Relaxed structures: R-3 ZnPtF6(01-12) on R-3c GaF3(01-12)

1 cell of ZnPtF6(01-12) on 1 of GaF3(01-12), with [2-1-10] along [2-1-10]; the film is strained by −1.1% and −3.4% in the plane and +1.1% along its normal. The learned potential PET-MAD placed the film on the substrate, for up to three pairs of terminations. DFT then relaxed up to 6 Å on each side of the interface, with the rest of the substrate held and the rest of the film rigid, and the same atoms of each slab alone.

The interface (66 F, 12 Ga, 5 Pt and 5 Zn atoms), relaxed in r2SCAN+rVV10:
88
Lattice="4.8291 0 0 0 5.2051 0 0 0 53.76" pbc="T T F"
F 1.796 4.509 7.196
F 3.488 2.786 8.414
F 4.035 0.238 8.472
Ga 2.459 4.38 8.805
Ga 4.826 1.753 9.144
F 1.561 0.807 9.41
F 0.973 3.287 9.42
F 3.027 4.224 10.669
F 4.108 1.61 10.829
F 1.517 2.462 12.035
F 0.891 5.069 12.029
Ga 2.425 4.059 12.475
Ga 0.007 1.45 12.552
F 3.293 0.453 12.992
F 3.95 3.056 12.992
F 0.657 1.268 14.277
F 1.757 3.871 14.277
F 3.293 2.083 15.562
F 3.95 4.686 15.562
Ga 0 1.087 16.043
Ga 2.415 3.69 16.043
F 1.536 0.091 16.524
F 0.879 2.693 16.524
F 4.172 0.906 17.809
F 3.072 3.508 17.809
F 1.536 1.721 19.094
F 0.879 4.324 19.094
Ga 0 0.725 19.575
Ga 2.415 3.327 19.575
F 3.95 2.331 20.055
F 3.293 4.934 20.055
F 0.657 0.543 21.34
F 1.757 3.146 21.34
F 3.293 1.359 22.625
F 3.95 3.961 22.625
Ga 4.827 0.36 23.106
Ga 2.414 2.964 23.095
F 0.885 1.96 23.572
F 1.53 4.562 23.575
F 4.193 0.185 24.881
F 3.071 2.79 24.854
F 1.511 1.039 26.152
F 0.879 3.609 26.159
Ga 2.411 2.62 26.607
Ga 4.828 0.012 26.659
F 3.897 1.604 27.124
F 3.29 4.199 27.108
F 1.67 2.464 28.415
F 0.675 5.069 28.365
F 3.154 0.487 29.619
F 4.024 3.057 29.602
Pt 2.415 2.171 30.21
Zn 0.012 4.78 30.189
F 0.811 1.281 30.834
F 1.657 3.842 30.823
F 3.164 1.905 31.97
F 4.065 4.53 32.062
F 0.758 2.605 33.23
F 1.592 5.183 33.225
Zn 2.405 1.676 33.847
Pt 4.821 4.276 33.833
F 4.043 0.728 34.46
F 3.22 3.381 34.454
F 0.763 4.022 35.596
F 1.62 1.448 35.699
F 3.167 4.755 36.842
F 4.014 2.092 36.866
Pt 2.403 1.208 37.47
Zn 4.818 3.809 37.476
F 0.805 0.317 38.097
F 1.628 2.869 38.103
F 3.178 0.959 39.239
F 4.034 3.59 39.341
F 0.753 1.691 40.485
F 1.599 4.233 40.509
Zn 2.378 0.741 41.14
Pt 4.812 3.351 41.102
F 3.223 2.435 41.74
F 4.045 5.022 41.731
F 0.811 3.09 42.846
F 1.626 0.496 43.021
F 3.189 3.727 44.229
F 3.991 1.139 44.257
Zn 0.068 2.825 44.645
Pt 2.396 0.191 44.836
F 0.81 4.446 45.44
F 1.578 1.847 45.461
F 3.142 5.111 46.549

The strained slab of R-3 ZnPtF6(01-12) alone (30 F, 5 Pt and 5 Zn atoms), relaxed in r2SCAN+rVV10:
40
Lattice="4.8291 0 0 0 5.2051 0 0 0 32" pbc="T T F"
F 1.663 2.522 6.933
F 3.226 0.574 8.013
F 3.995 3.179 8.045
Pt 2.409 2.227 8.644
Zn 4.732 4.801 8.828
F 0.808 1.278 9.21
F 1.609 3.896 9.24
F 3.168 1.911 10.462
F 3.993 4.531 10.63
F 0.76 2.606 11.742
F 1.573 5.186 11.732
Zn 2.424 1.676 12.322
Pt 4.818 4.27 12.369
F 4.045 0.721 12.986
F 3.222 3.374 12.979
F 0.765 4.016 14.121
F 1.622 1.442 14.224
F 4.016 2.085 15.392
F 3.169 4.748 15.368
Pt 2.405 1.202 15.996
Zn 4.82 3.803 16.002
F 0.807 0.311 16.622
F 1.631 2.862 16.628
F 3.18 0.952 17.764
F 4.037 3.583 17.867
F 0.755 1.684 19.011
F 1.602 4.226 19.035
Pt 4.814 3.344 19.627
Zn 2.38 0.734 19.666
F 3.225 2.428 20.265
F 4.048 5.015 20.257
F 0.813 3.084 21.371
F 1.628 0.49 21.546
F 3.993 1.132 22.782
F 3.191 3.721 22.754
Zn 0.07 2.818 23.171
Pt 2.398 0.185 23.361
F 1.581 1.84 23.986
F 0.812 4.439 23.965
F 3.144 5.104 25.075
